Relaxed surfaces of TaMoN (P4/nmm)

Miller indices refer to the conventional cell with roughly a = 3.1 Å, c = 7.8 Å. A slab's termination, or an adsorbate's site, needn't be the most stable one. Unless it was free, the lattice is the bulk crystal's, which may come from another functional.

A (001) slab (4 Mo, 4 N and 4 Ta atoms), relaxed in RPBE:
12
Lattice="3.1057 0 0 0 3.1057 0 0 0 28.6909" pbc="T T F"
N 0.776 0.776 7.44
Ta 2.329 2.329 7.831
Mo 0.776 0.776 9.658
Mo 2.329 2.329 11.175
Ta 0.776 0.776 13.039
N 2.329 2.329 13.366
N 0.776 0.776 15.324
Ta 2.329 2.329 15.652
Mo 0.776 0.776 17.516
Mo 2.329 2.329 19.033
Ta 0.776 0.776 20.86
N 2.329 2.329 21.251

A (001) slab with H added as an adsorbate (1 H, 16 Mo, 16 N and 16 Ta atoms), relaxed in RPBE with the first 24 atoms held:
49
Lattice="6.2114 0 0 0 6.2114 0 0 0 28.6909" pbc="T T F"
N 0.776 0.776 6.19
N 3.882 0.776 6.19
N 0.776 3.882 6.19
N 3.882 3.882 6.19
Ta 2.329 2.329 6.581
Ta 5.435 2.329 6.581
Ta 2.329 5.435 6.581
Ta 5.435 5.435 6.581
Mo 0.776 0.776 8.408
Mo 3.882 0.776 8.408
Mo 0.776 3.882 8.408
Mo 3.882 3.882 8.408
Mo 2.329 2.329 9.925
Mo 5.435 2.329 9.925
Mo 2.329 5.435 9.925
Mo 5.435 5.435 9.925
Ta 0.776 0.776 11.789
Ta 3.882 0.776 11.789
Ta 0.776 3.882 11.789
Ta 3.882 3.882 11.789
N 2.329 2.329 12.116
N 5.435 2.329 12.116
N 2.329 5.435 12.116
N 5.435 5.435 12.116
N 0.776 0.776 14.067
N 3.882 0.776 14.074
N 0.776 3.882 14.074
N 3.882 3.882 14.078
Ta 2.33 2.33 14.404
Ta 5.435 2.33 14.404
Ta 2.33 5.435 14.404
Ta 5.435 5.435 14.404
Mo 0.776 0.776 16.267
Mo 3.882 0.776 16.277
Mo 0.776 3.882 16.277
Mo 3.882 3.882 16.283
Mo 2.323 2.323 17.765
Mo 5.441 2.323 17.765
Mo 2.323 5.441 17.765
Mo 5.441 5.441 17.765
Ta 3.882 0.776 19.61
Ta 0.776 3.882 19.61
Ta 3.882 3.882 19.626
Ta 0.776 0.776 19.808
N 2.347 2.347 19.96
N 5.417 2.347 19.96
N 2.347 5.417 19.96
N 5.417 5.417 19.96
H 0.776 0.776 21.615
